Relaxed surfaces of Fe4Al2O9 (P-3c1)

Miller indices refer to the conventional cell with roughly a = 4.9 Å, c = 13.5 Å. A slab's termination, or an adsorbate's site, needn't be the most stable one. Unless it was free, the lattice is the bulk crystal's, which may come from another functional.

A (0001) slab (4 Al, 8 Fe and 18 O atoms), relaxed in r2SCAN with the first 11 atoms held:
30
Lattice="4.9432 0 0 -2.4716 4.281 0 0 0 27.0828" pbc="T T F"
Fe 0 0 11.041
Al 2.472 1.427 11.58
O 1.607 0 12.426
O -0.803 1.391 12.426
O 1.668 2.89 12.426
Al 0 2.854 13.272
Fe 0 0 13.811
O 0.732 1.572 14.628
O -1.476 2.861 14.628
O 0.744 4.129 14.628
Fe 2.472 1.427 15.457
Fe 0 0 7.479
O -0.804 1.528 7.894
O 1.55 2.82 7.894
O -0.746 4.213 7.894
Fe 2.472 1.427 8.786
Fe 0 2.854 9.244
O 3.212 0.127 10.214
O 0.975 1.436 10.214
O 3.228 2.718 10.214
Fe 0 2.854 16.103
O 1.713 0.127 16.989
O 3.977 1.419 16.989
O 1.726 2.734 16.989
Fe 0 0 17.994
Al 2.472 1.427 18.272
O 3.294 0.06 19.167
O 0.877 1.398 19.167
O 3.244 2.822 19.167
Al 0 2.854 19.278

A (01-12) slab (12 Al, 24 Fe and 54 O atoms), relaxed in r2SCAN:
90
Lattice="4.9432 0 0 0 15.9701 0 0 0 23.7166" pbc="T T F"
O 4.148 7.642 7.145
O 3.266 15.627 7.145
O 4.096 2.2 7.207
O 3.232 4.881 7.202
O 3.319 10.185 7.207
O 4.183 12.866 7.202
Fe 2.636 6.662 7.512
Fe 4.779 14.647 7.512
Fe 4.773 3.952 7.57
Fe 2.642 11.937 7.57
Al 2.613 1.309 7.699
Al 4.802 9.294 7.699
O 1.045 0.217 8.105
O 1.427 8.202 8.105
O 1.6 2.821 8.161
O 0.979 5.425 8.173
O 0.871 10.806 8.161
O 1.493 13.41 8.173
Fe 0.052 1.645 8.947
Al 2.412 4.325 8.944
Fe 2.419 9.63 8.947
Al 0.06 12.31 8.944
Fe 0.056 6.904 8.975
Fe 2.415 14.889 8.975
O 3.258 0.907 9.386
O 4.101 3.641 9.442
O 3.191 6.21 9.367
O 4.157 8.892 9.386
O 3.314 11.626 9.442
O 4.224 14.195 9.367
O 0.746 1.844 10.733
O 1.645 4.404 10.655
O 1.726 9.829 10.733
O 0.827 12.389 10.655
O 0.747 7.074 10.79
O 1.724 15.059 10.79
Fe 2.47 1.038 11.113
Al 4.931 3.669 11.104
Fe 2.469 6.309 11.125
Fe 0.002 9.023 11.113
Al 2.483 11.654 11.104
Fe 0.003 14.294 11.125
O 3.469 2.531 11.826
O 3.946 10.516 11.826
O 4.063 5.14 11.858
O 3.469 7.749 11.891
O 3.352 13.125 11.858
O 3.946 15.734 11.891
Fe 0.002 1.258 12.604
Fe 2.469 3.972 12.591
Al 4.931 6.611 12.612
Fe 2.47 9.243 12.604
Fe 0.003 11.957 12.591
Al 2.483 14.596 12.612
O 0.747 3.206 12.927
O 1.724 11.191 12.927
O 1.726 0.451 12.983
O 0.746 8.436 12.983
O 1.645 5.876 13.062
O 0.827 13.861 13.062
O 4.157 1.389 14.331
O 3.191 4.071 14.349
O 4.101 6.64 14.274
O 3.258 9.374 14.331
O 4.224 12.056 14.349
O 3.314 14.625 14.274
Fe 0.056 3.376 14.742
Fe 2.415 11.361 14.742
Fe 2.419 0.65 14.769
Al 2.412 5.955 14.773
Fe 0.052 8.635 14.769
Al 0.06 13.941 14.773
O 0.979 4.855 15.544
O 1.493 12.84 15.544
O 1.427 2.078 15.611
O 1.6 7.459 15.556
O 1.045 10.063 15.611
O 0.871 15.444 15.556
Al 4.802 0.986 16.017
Al 2.613 8.971 16.017
Fe 4.773 6.328 16.147
Fe 2.642 14.313 16.147
Fe 2.636 3.619 16.204
Fe 4.779 11.604 16.204
O 3.319 0.096 16.509
O 3.232 5.399 16.515
O 4.096 8.081 16.509
O 4.183 13.384 16.515
O 4.148 2.638 16.572
O 3.266 10.623 16.572

A (0001) slab (4 Al, 8 Fe and 18 O atoms), relaxed in r2SCAN:
30
Lattice="4.9432 0 0 -2.4716 4.281 0 0 0 26.9418" pbc="T T F"
O 3.23 0.169 7.904
O 1.003 1.399 7.904
O 3.182 2.713 7.904
Fe 0 2.854 8.299
Fe 0 0 8.516
Al 2.472 1.427 9.089
O -0.785 1.462 10.063
O 1.598 2.87 10.063
O -0.813 4.23 10.063
Al 0 2.854 11.065
Fe 0 0 11.36
O 0.721 1.552 12.298
O -1.488 2.88 12.298
O 0.767 4.13 12.298
Fe 2.472 1.427 13.089
Fe 0 2.854 13.852
O 1.705 0.151 14.644
O 3.96 1.401 14.644
O 1.75 2.729 14.644
Fe 0 0 15.582
Al 2.472 1.427 15.877
O 3.285 0.051 16.879
O 0.873 1.411 16.879
O 3.257 2.819 16.879
Al 0 2.854 17.852
Fe 0 0 18.425
Fe 2.472 1.427 18.643
O -0.711 1.568 19.038
O 1.469 2.882 19.038
O -0.758 4.112 19.038

A (01-11) slab (12 Al, 24 Fe and 54 O atoms), relaxed in r2SCAN:
90
Lattice="4.9432 0 0 -2.4716 14.1444 0 0 0 26.9928" pbc="T T F"
O -1.729 10.532 7.201
O 0.988 8.593 7.432
Al -0.203 9.902 7.719
O -0.77 13.201 7.939
O 3.393 6.257 8.127
Fe 2.635 12.228 8.121
Fe -0.035 7.144 8.235
O 0.878 11.075 8.429
O 0.776 1.721 8.545
Fe 2.307 0.732 8.682
Fe 2.251 9.49 8.664
O -0.928 8.805 8.994
O 1.491 13.514 9.025
O 1.614 4.141 9.242
Al 0.13 3.168 9.51
O 3.498 2.046 9.647
Al 0.042 12.316 9.554
Fe 2.55 5.765 9.683
O 0.844 6.711 9.834
O -1.609 11.433 9.777
Fe -0.057 0.58 10.181
O 4.112 4.512 10.361
O -0.71 13.931 10.369
O 1.692 9.342 10.493
Fe 2.486 3.274 10.839
Fe -0.016 8.47 10.757
O 0.78 2.339 11.038
O 3.499 7.009 11.063
O 0.824 11.843 11.167
Al 2.471 10.987 11.366
Al 0.034 5.736 11.484
O 1.674 4.943 11.785
O -1.023 9.711 11.799
O 4.196 0.227 11.954
Fe -0.001 13.572 12.116
Fe 2.505 8.211 12.22
O 0.737 7.436 12.333
O -1.605 12.221 12.487
O 3.226 2.906 12.587
Fe -0.007 2.026 12.75
Fe -0.004 10.936 12.908
O 1.711 10.074 12.993
O 1.466 0.613 13.181
O -0.791 5.393 13.164
Al 2.473 4.586 13.388
Al 2.47 13.445 13.604
O 1.006 3.274 13.812
O 0.791 12.639 13.829
O 3.233 7.958 13.999
Fe 0.004 7.095 14.085
Fe 2.479 1.861 14.243
O 4.189 0.982 14.406
O 1.605 5.81 14.506
O -0.737 10.595 14.66
Fe 2.438 9.821 14.772
Fe 0.001 4.459 14.877
O 3.219 3.66 15.038
O 1.023 8.32 15.193
O -1.674 13.088 15.207
Al -0.034 12.295 15.509
Al 2.472 7.044 15.627
O -0.824 6.189 15.826
O 1.444 11.022 15.93
O 1.691 1.548 15.954
Fe -0.014 0.613 16.154
Fe 0.016 9.562 16.236
O 3.251 8.69 16.499
O 0.71 4.1 16.624
O 0.832 13.52 16.632
Fe 2.529 3.307 16.812
O 1.609 6.599 17.216
O -0.844 11.321 17.159
O 3.917 1.841 17.346
Fe 2.393 12.266 17.31
Al -0.042 5.715 17.438
Al 2.341 0.72 17.483
O -1.614 13.89 17.751
O 3.453 4.518 17.968
O 0.928 9.227 17.999
Fe 0.164 3.155 18.311
Fe 2.692 8.541 18.329
O 1.695 2.166 18.448
O -0.878 6.957 18.563
Fe 0.035 10.887 18.758
Fe 2.308 5.804 18.871
O 1.55 11.775 18.866
O 0.77 4.831 19.053
Al 0.203 8.13 19.274
O -0.988 9.438 19.561
O 1.729 7.499 19.792

A (10-10) slab (12 Al, 24 Fe and 54 O atoms), relaxed in r2SCAN:
90
Lattice="4.9432 0 0 0 13.481 0 0 0 25.8463" pbc="T T F"
O 3.924 1.356 7.037
O 3.441 5.615 7.033
O 1.019 8.096 7.037
O 1.502 12.356 7.033
O 1.718 3.258 7.324
O 3.226 9.998 7.324
Fe 4.936 6.495 7.352
Fe 0.008 13.235 7.352
Al 0.198 2.505 7.639
Al 4.745 9.245 7.639
Fe 2.56 4.767 8.396
Fe 2.383 11.507 8.396
Fe 2.648 1.96 8.545
Fe 2.295 8.7 8.545
O 0.931 1.091 8.559
O 4.012 7.831 8.559
O 4.125 3.41 8.727
O 0.818 10.151 8.727
O 0.858 5.594 8.752
O 4.085 12.334 8.752
O 1.693 3.361 10.038
O 3.505 5.558 10.04
O 3.25 10.102 10.038
O 1.438 12.298 10.04
Fe 0.028 0.305 10.145
Al 0.071 4.25 10.119
Fe 4.916 7.045 10.145
Al 4.872 10.99 10.119
O 3.263 1.175 10.187
O 1.681 7.916 10.187
O 0.742 5.573 11.358
O 4.201 12.314 11.358
O 1.031 1.164 11.515
Al 2.494 2.539 11.466
O 4.173 3.37 11.548
Fe 2.498 6.374 11.48
O 3.913 7.904 11.515
Al 2.449 9.28 11.466
O 0.77 10.111 11.548
Fe 2.445 13.114 11.48
O 3.237 1.161 12.763
O 1.706 7.901 12.763
Fe 0.011 1.998 12.902
O 1.633 3.37 12.923
Fe 0.011 4.742 12.945
Fe 4.932 8.739 12.902
O 3.31 10.111 12.923
Fe 4.932 11.483 12.945
O 3.237 5.58 13.083
O 1.706 12.32 13.083
O 4.173 3.37 14.298
O 1.031 5.577 14.331
O 0.77 10.111 14.298
O 3.913 12.318 14.331
Fe 2.498 0.367 14.366
Al 2.494 4.201 14.38
Fe 2.445 7.107 14.366
Al 2.449 10.942 14.38
O 0.742 1.167 14.489
O 4.201 7.908 14.489
Al 0.071 2.491 15.728
O 3.263 5.565 15.659
Fe 0.028 6.436 15.701
Al 4.872 9.231 15.728
O 1.681 12.306 15.659
Fe 4.916 13.176 15.701
O 3.505 1.183 15.806
O 1.693 3.38 15.808
O 1.438 7.923 15.806
O 3.25 10.12 15.808
O 0.858 1.147 17.095
O 4.125 3.33 17.12
O 4.085 7.887 17.095
O 0.818 10.071 17.12
Fe 2.648 4.781 17.302
O 0.931 5.65 17.287
Fe 2.295 11.521 17.302
O 4.012 12.39 17.287
Fe 2.56 1.974 17.451
Fe 2.383 8.714 17.451
Al 0.198 4.236 18.208
Al 4.745 10.976 18.208
Fe 4.936 0.246 18.495
O 1.718 3.483 18.523
Fe 0.008 6.986 18.495
O 3.226 10.223 18.523
O 3.441 1.125 18.813
O 3.924 5.385 18.809
O 1.502 7.866 18.813
O 1.019 12.125 18.809

A (10-14) slab (16 Al, 32 Fe and 72 O atoms), relaxed in r2SCAN:
120
Lattice="4.9432 0 0 0 21.7937 0 0 0 24.8125" pbc="T T F"
O 3.868 6.632 7.119
O 4.053 13.746 7.219
O 3.562 21.05 7.265
O 1.343 19.393 7.543
O 1.648 5.144 7.732
O 3.172 16.443 7.848
O 3.228 9.496 7.854
O 3.386 1.941 7.97
O 1.722 12.574 7.987
Fe 2.676 14.515 8.034
Fe 2.722 7.621 8.127
Fe 2.606 3.737 8.236
Fe 4.926 20.388 8.236
Al 2.667 0.319 8.317
Fe 2.476 18.242 8.266
Fe 0.129 5.964 8.355
Al 2.624 11.15 8.464
O 0.898 0.616 8.613
O 0.887 7.909 8.634
Al 0.144 13.223 8.56
Fe 4.824 16.691 8.735
Fe 4.909 9.525 8.788
O 0.85 15.029 8.797
Al 4.924 2.2 8.891
O 4.313 4.123 8.899
O 4.302 11.537 8.922
O 4.157 18.701 9.015
O 1.505 3.05 9.663
O 3.539 6.912 9.769
O 1.619 10.404 9.773
O 3.508 14.065 9.753
O 1.421 17.661 9.789
O 3.327 21.38 9.862
O 0.793 5.895 10.486
O 0.788 13.067 10.545
O 4.254 2.052 10.579
O 4.176 9.294 10.604
O 4.172 16.679 10.608
O 0.83 20.234 10.612
Fe 0.034 4.166 10.827
Al 4.926 18.605 10.791
Fe 4.912 0.211 10.901
Al 0.001 7.6 10.924
Fe 0.045 11.362 10.867
Fe 0.029 14.922 10.895
Fe 2.513 6.238 11.241
Fe 2.489 2.499 11.272
Al 2.485 9.806 11.331
Fe 2.529 13.459 11.261
Fe 2.445 17.133 11.305
Al 2.454 20.697 11.342
O 1.67 8.149 11.499
O 3.225 11.661 11.54
O 1.698 0.756 11.601
O 3.232 4.482 11.576
O 3.268 19.037 11.564
O 1.732 15.383 11.694
O 1.021 3.507 12.364
O 4.094 7.025 12.434
O 0.998 10.666 12.354
O 0.849 17.992 12.378
O 3.922 21.51 12.449
O 3.945 14.351 12.458
O 3.211 9.635 13.119
O 3.245 2.467 13.212
O 1.675 5.98 13.248
O 1.711 20.535 13.236
O 1.718 13.356 13.272
O 3.273 16.868 13.314
Fe 2.454 0.724 13.54
Al 2.49 4.32 13.471
Fe 2.498 7.884 13.507
Al 2.458 15.211 13.482
Fe 2.415 11.558 13.552
Fe 2.43 18.78 13.572
Fe 0.031 3.013 13.911
Fe 4.915 10.095 13.917
Fe 4.898 13.655 13.945
Al 4.942 17.417 13.888
Al 0.017 6.412 14.021
Fe 4.909 20.851 13.986
O 0.689 1.172 14.233
O 4.113 4.783 14.2
O 0.771 8.338 14.204
O 0.767 15.723 14.209
O 4.156 11.95 14.268
O 4.15 19.122 14.327
O 1.616 3.637 14.951
O 3.522 7.356 15.024
O 3.324 14.613 15.04
O 1.404 18.105 15.043
O 3.438 0.174 15.149
O 1.436 10.952 15.06
O 0.787 6.316 15.798
Al 0.019 1.023 15.921
O 0.641 13.48 15.89
O 0.631 20.894 15.914
O 4.093 9.988 16.016
Fe 0.034 15.493 16.025
Fe 0.119 8.326 16.078
O 4.045 2.607 16.199
O 4.056 17.108 16.179
Al 4.799 11.794 16.253
Al 2.319 13.867 16.349
Al 2.276 2.904 16.496
Fe 2.467 6.775 16.546
Fe 4.814 19.053 16.457
Fe 0.017 4.63 16.577
Fe 2.337 21.28 16.577
Fe 2.221 17.396 16.686
O 1.557 1.282 16.842
Fe 2.267 10.503 16.778
O 3.221 12.443 16.825
O 1.771 8.575 16.964
O 1.715 15.521 16.958
O 3.295 19.873 17.08
O 3.6 5.624 17.269
O 1.381 3.967 17.548
O 0.89 11.272 17.593
O 1.075 18.385 17.693
